Relaxed structures from a DFT study of a free-standing (001) film of 6 cation layers cut from polar orthorhombic (Pca21) HfO2; polar axis c, with 3 H2O taken up on each face per 26 Å² cell, faces named by its polarization as cut

They can include metastable forms, forms that only their symmetry keeps from distorting, and reference structures, such as a clean host or a free molecule. Many lattices were held, and may come from another functional. Learned potentials proposed many of the starting structures, and made any amorphous part.

A film (12 H, 12 Hf and 30 O atoms), relaxed in r2SCAN+rVV10:
54
Lattice="5.0147 0 0 0 5.2247 0 0 0 34.9" pbc="T T F"
H 4.245 1.485 7.001
O 3.833 0.884 7.626
H 4.406 0.893 8.427
H 2.428 1.31 8.901
H 2.916 4.069 8.881
O 2.144 1.459 9.817
O 2.87 4.073 9.841
H 0.984 2.617 9.928
H 4.013 5.185 10.082
O 4.682 0.687 10.166
O 0.315 3.302 10.17
Hf 3.653 2.397 11.082
Hf 1.358 5.003 11.064
O 2.634 0.878 12.203
O 2.371 3.496 12.199
O 4.867 1.986 12.674
O 0.133 4.601 12.658
Hf 3.839 0.456 13.783
Hf 1.164 3.073 13.781
O 2.77 2.125 14.732
O 2.23 4.736 14.736
O 0.192 1.469 15.164
O 4.808 4.081 15.157
Hf 1.118 0.036 16.335
Hf 3.882 2.648 16.334
O 2.474 1.292 17.315
O 2.524 3.902 17.319
O 4.981 1.437 17.736
O 0.016 4.048 17.73
Hf 3.575 0.067 18.686
Hf 1.421 2.68 18.694
O 2.832 1.712 19.784
O 2.159 4.334 19.781
O 4.675 0.094 20.405
O 0.321 2.715 20.417
Hf 3.951 1.737 21.504
Hf 1.057 4.365 21.505
O 2.481 0.4 22.431
O 2.531 3.019 22.364
O 0.04 0.531 22.897
O 4.982 3.133 22.929
Hf 1.452 1.835 23.827
Hf 3.541 4.397 23.794
O 3.026 0.96 24.819
O 2.096 3.53 24.822
H 3.764 1.396 25.319
H 0.727 3.972 25.353
O 4.821 4.354 25.53
O 0.348 1.586 25.565
H 0.028 0.09 25.76
H 0.77 1.966 26.366
H 2.308 3.229 26.653
O 1.906 2.851 27.459
H 2.612 2.37 27.899

A film (12 H, 12 Hf and 30 O atoms), relaxed in r2SCAN+rVV10:
54
Lattice="5.0147 0 0 0 5.2247 0 0 0 33.7" pbc="T T F"
H 3.631 0.508 7.01
O 4.298 0.094 7.565
H 3.822 4.569 7.998
H 1.195 0.765 8.303
H 2.628 2.546 8.763
O 1.801 1.063 8.996
H 4.159 1.042 9.091
O 2.945 3.436 9.052
H 1.385 3.76 9.373
O 0.584 4.025 9.904
O 4.331 1.316 10.017
Hf 3.938 3.274 10.828
Hf 1.106 0.679 10.857
O 2.561 4.602 11.726
O 2.463 2.004 11.756
O 0.043 2.066 12.231
O 4.982 4.674 12.256
Hf 3.586 0.758 13.137
Hf 1.447 3.373 13.139
O 2.973 2.51 14.175
O 2.066 5.121 14.169
O 4.575 0.683 14.919
O 0.465 3.293 14.923
Hf 3.966 2.432 15.955
Hf 1.07 5.045 15.956
O 2.486 1.109 16.845
O 2.553 3.724 16.845
O 0.044 1.208 17.361
O 4.995 3.822 17.363
Hf 1.459 2.496 18.252
Hf 3.578 5.109 18.252
O 2.934 1.601 19.307
O 2.107 4.21 19.31
O 0.421 2.449 20.011
O 4.617 5.065 20.016
Hf 3.953 1.537 21.074
Hf 1.078 4.152 21.073
O 2.503 0.242 21.957
O 2.526 2.851 21.979
O 4.988 0.252 22.497
O 0.033 2.871 22.468
Hf 1.418 1.522 23.371
Hf 3.598 4.119 23.391
O 3.139 2.23 24.264
O 1.934 4.862 24.313
H 1.12 4.587 24.825
O 0.682 1.84 25.231
H 3.248 1.981 25.217
O 4.602 4.342 25.163
H 4.845 3.468 25.535
H 0.093 1.174 25.608
H 3.301 0.269 26.413
H 2.148 1.283 26.549
O 3.105 1.179 26.69

A film (12 H, 12 Hf and 30 O atoms), relaxed in r2SCAN+rVV10:
54
Lattice="5.0147 0 0 0 5.2247 0 0 0 33.5" pbc="T T F"
H 4.486 5.064 6.985
O 4.726 0.738 7.234
H 0.622 0.672 7.601
H 2.3 1.743 8.56
H 2.834 4.461 8.571
O 1.889 0.905 8.83
H 4.305 1.23 8.8
O 2.906 3.543 8.897
H 1.322 3.69 9.222
O 0.549 4.048 9.735
O 4.387 1.429 9.768
Hf 1.074 0.693 10.676
Hf 3.903 3.303 10.657
O 2.442 2.013 11.563
O 2.521 4.617 11.572
O 0.018 2.058 12.069
O 4.938 4.675 12.073
Hf 3.547 0.765 12.967
Hf 1.411 3.379 12.966
O 2.936 2.518 13.998
O 2.02 5.132 13.999
O 0.427 3.296 14.75
O 4.528 0.683 14.751
Hf 3.927 2.438 15.783
Hf 1.03 5.05 15.783
O 2.445 1.116 16.672
O 2.513 3.73 16.671
O 0.004 1.214 17.189
O 4.954 3.826 17.191
Hf 1.419 2.503 18.078
Hf 3.538 5.115 18.078
O 2.899 1.612 19.131
O 2.064 4.221 19.133
O 0.386 2.451 19.839
O 4.574 5.068 19.844
Hf 3.914 1.544 20.9
Hf 1.038 4.158 20.899
O 2.463 0.249 21.782
O 2.487 2.857 21.804
O 4.948 0.258 22.323
O 5.008 2.877 22.294
Hf 1.379 1.528 23.196
Hf 3.559 4.125 23.216
O 3.099 2.236 24.09
O 1.896 4.869 24.139
H 1.081 4.594 24.65
H 3.209 1.987 25.042
O 4.566 4.346 24.987
O 0.643 1.845 25.056
H 0.054 1.18 25.436
H 4.809 3.471 25.357
H 3.266 0.269 26.234
H 2.113 1.282 26.377
O 3.071 1.178 26.515

A film (12 H, 12 Hf and 30 O atoms), relaxed in r2SCAN+rVV10:
54
Lattice="5.0147 0 0 0 5.2247 0 0 0 35.1" pbc="T T F"
H 4.204 1.486 7.013
O 3.8 0.907 7.663
H 4.379 0.949 8.459
H 2.411 1.403 8.941
H 2.918 4.189 8.922
O 2.132 1.562 9.856
O 2.857 4.177 9.882
H 0.972 2.725 9.966
H 4.001 0.066 10.132
O 4.67 0.794 10.206
O 0.303 3.409 10.21
Hf 3.641 2.503 11.121
Hf 1.347 5.109 11.104
O 2.623 0.984 12.243
O 2.358 3.601 12.239
O 4.853 2.098 12.715
O 0.123 4.712 12.7
Hf 3.829 0.567 13.825
Hf 1.152 3.183 13.824
O 2.758 2.233 14.778
O 2.22 4.845 14.778
O 0.182 1.581 15.204
O 4.798 4.193 15.201
Hf 1.109 0.149 16.377
Hf 3.871 2.761 16.376
O 2.466 1.4 17.363
O 2.515 4.015 17.362
O 4.97 1.551 17.775
O 0.009 4.165 17.774
Hf 3.568 0.179 18.739
Hf 1.413 2.792 18.732
O 2.808 1.816 19.834
O 2.177 4.419 19.84
O 0.289 2.844 20.437
O 4.688 0.238 20.451
Hf 3.93 1.87 21.547
Hf 1.037 4.467 21.546
O 2.458 0.52 22.413
O 2.505 3.124 22.479
O 4.951 3.262 22.938
O 0.002 0.642 22.968
Hf 1.444 1.897 23.844
Hf 3.537 4.562 23.87
O 2.872 1.012 24.88
O 1.988 3.664 24.879
H 4.239 1.491 25.39
H 1.268 4.112 25.392
O 0.142 1.88 25.566
O 4.67 4.335 25.593
H 4.944 2.852 25.776
H 4.273 4.718 26.404
H 2.683 0.661 26.69
O 3.011 0.209 27.492
H 3.272 0.916 28.087

A film (12 H, 12 Hf and 30 O atoms), relaxed in r2SCAN+rVV10:
54
Lattice="5.0147 0 0 0 5.2247 0 0 0 34.9" pbc="T T F"
H 4.242 1.485 6.99
O 3.828 0.899 7.628
H 4.403 0.92 8.428
H 2.426 1.351 8.905
H 2.925 4.119 8.885
O 2.145 1.502 9.821
O 2.871 4.116 9.844
H 0.986 2.663 9.934
H 4.015 0.005 10.091
O 4.684 0.732 10.171
O 0.317 3.347 10.177
Hf 3.654 2.441 11.087
Hf 1.361 5.047 11.069
O 2.639 0.92 12.207
O 2.37 3.538 12.204
O 4.867 2.038 12.682
O 0.137 4.653 12.666
Hf 3.843 0.509 13.791
Hf 1.164 3.125 13.79
O 2.773 2.177 14.74
O 2.232 4.789 14.744
O 0.195 1.525 15.172
O 4.809 4.137 15.166
Hf 1.12 0.091 16.343
Hf 3.882 2.703 16.342
O 2.476 1.347 17.324
O 2.526 3.957 17.327
O 4.983 1.492 17.745
O 0.019 4.103 17.739
Hf 3.578 0.123 18.696
Hf 1.423 2.736 18.703
O 2.835 1.767 19.793
O 2.162 4.39 19.791
O 4.678 0.151 20.415
O 0.323 2.772 20.426
Hf 3.954 1.793 21.513
Hf 1.06 4.42 21.515
O 2.484 0.455 22.44
O 2.534 3.074 22.374
O 0.042 0.586 22.907
O 4.985 3.188 22.938
Hf 1.455 1.89 23.836
Hf 3.544 4.451 23.805
O 3.027 1.011 24.831
O 2.101 3.582 24.834
H 3.765 1.45 25.328
H 0.733 4.026 25.36
O 4.827 4.409 25.537
O 0.348 1.641 25.572
H 0.032 0.146 25.766
H 0.771 2.018 26.375
H 2.312 3.272 26.676
O 1.907 2.885 27.476
H 2.611 2.395 27.91

A film (12 H, 12 Hf and 30 O atoms), relaxed in r2SCAN+rVV10:
54
Lattice="5.0147 0 0 0 5.2247 0 0 0 34.9" pbc="T T F"
H 4.621 4.393 7.005
O 4.275 3.612 7.445
H 4.803 3.525 8.273
H 2.235 1.328 8.722
H 2.986 3.977 8.749
O 2.105 1.41 9.67
O 2.812 4.015 9.705
H 0.946 2.55 9.798
H 3.964 5.186 9.89
O 4.647 0.655 10.034
O 0.268 3.253 9.965
Hf 3.606 2.349 10.93
Hf 1.308 4.953 10.912
O 2.577 0.832 12.045
O 2.302 3.435 12.049
O 4.812 1.944 12.523
O 0.072 4.548 12.502
Hf 3.785 0.411 13.628
Hf 1.108 3.027 13.636
O 2.715 2.078 14.584
O 2.175 4.692 14.583
O 0.137 1.425 15.011
O 4.752 4.04 15.008
Hf 3.827 2.605 16.182
Hf 1.064 5.219 16.183
O 2.421 1.248 17.167
O 2.47 3.858 17.168
O 4.927 1.397 17.583
O 4.98 4.008 17.579
Hf 3.523 0.024 18.537
Hf 1.368 2.637 18.545
O 2.761 1.654 19.643
O 2.126 4.276 19.639
O 4.643 0.075 20.244
O 0.249 2.696 20.257
Hf 3.899 1.702 21.352
Hf 1.006 4.33 21.353
O 2.478 2.979 22.217
O 2.431 0.359 22.284
O 5 0.497 22.744
O 4.934 3.101 22.773
Hf 3.493 4.358 23.648
Hf 1.399 1.798 23.675
O 2.949 0.9 24.683
O 2.065 3.473 24.684
H 3.668 1.348 25.196
H 0.698 3.953 25.196
O 0.266 1.574 25.398
O 4.795 4.342 25.371
H 5.007 0.089 25.583
H 0.66 1.961 26.209
H 2.255 3.128 26.491
O 1.929 2.679 27.296
H 1.683 3.39 27.895

A film (12 H, 12 Hf and 30 O atoms), relaxed in r2SCAN+rVV10:
54
Lattice="5.0147 0 0 0 5.2247 0 0 0 34.6" pbc="T T F"
H 4.222 1.47 7.014
O 3.806 0.906 7.671
H 4.386 0.943 8.467
H 2.418 1.396 8.943
H 2.928 4.177 8.924
O 2.14 1.551 9.859
O 2.866 4.165 9.884
H 0.98 2.712 9.968
H 4.009 0.053 10.134
O 4.678 0.781 10.207
O 0.311 3.396 10.21
Hf 3.65 2.49 11.123
Hf 1.355 5.096 11.106
O 2.632 0.971 12.245
O 2.367 3.589 12.241
O 4.863 2.083 12.716
O 0.131 4.697 12.7
Hf 3.837 0.552 13.826
Hf 1.161 3.168 13.824
O 2.767 2.219 14.777
O 2.229 4.83 14.779
O 0.19 1.563 15.207
O 4.807 4.176 15.201
Hf 1.117 0.13 16.378
Hf 3.88 2.743 16.377
O 2.474 1.386 17.36
O 2.523 3.996 17.364
O 4.981 1.532 17.78
O 0.017 4.142 17.774
Hf 3.577 0.161 18.731
Hf 1.422 2.773 18.74
O 2.83 1.802 19.832
O 2.164 4.425 19.828
O 4.682 0.19 20.445
O 0.32 2.811 20.463
Hf 3.953 1.826 21.549
Hf 1.062 4.455 21.55
O 2.534 3.113 22.408
O 2.491 0.495 22.483
O 0.049 0.609 22.93
O 4.982 3.215 22.977
Hf 3.543 4.48 23.845
Hf 1.442 1.916 23.858
O 3.08 1.077 24.802
O 2.082 3.63 24.869
H 0.687 4.028 25.433
O 4.792 4.437 25.597
H 3.278 1.373 25.712
O 0.53 1.574 25.676
H 0.047 0.201 25.769
H 1.082 1.789 26.44
H 2.709 3.149 26.456
O 2.845 2.482 27.166
H 3.672 2.732 27.586
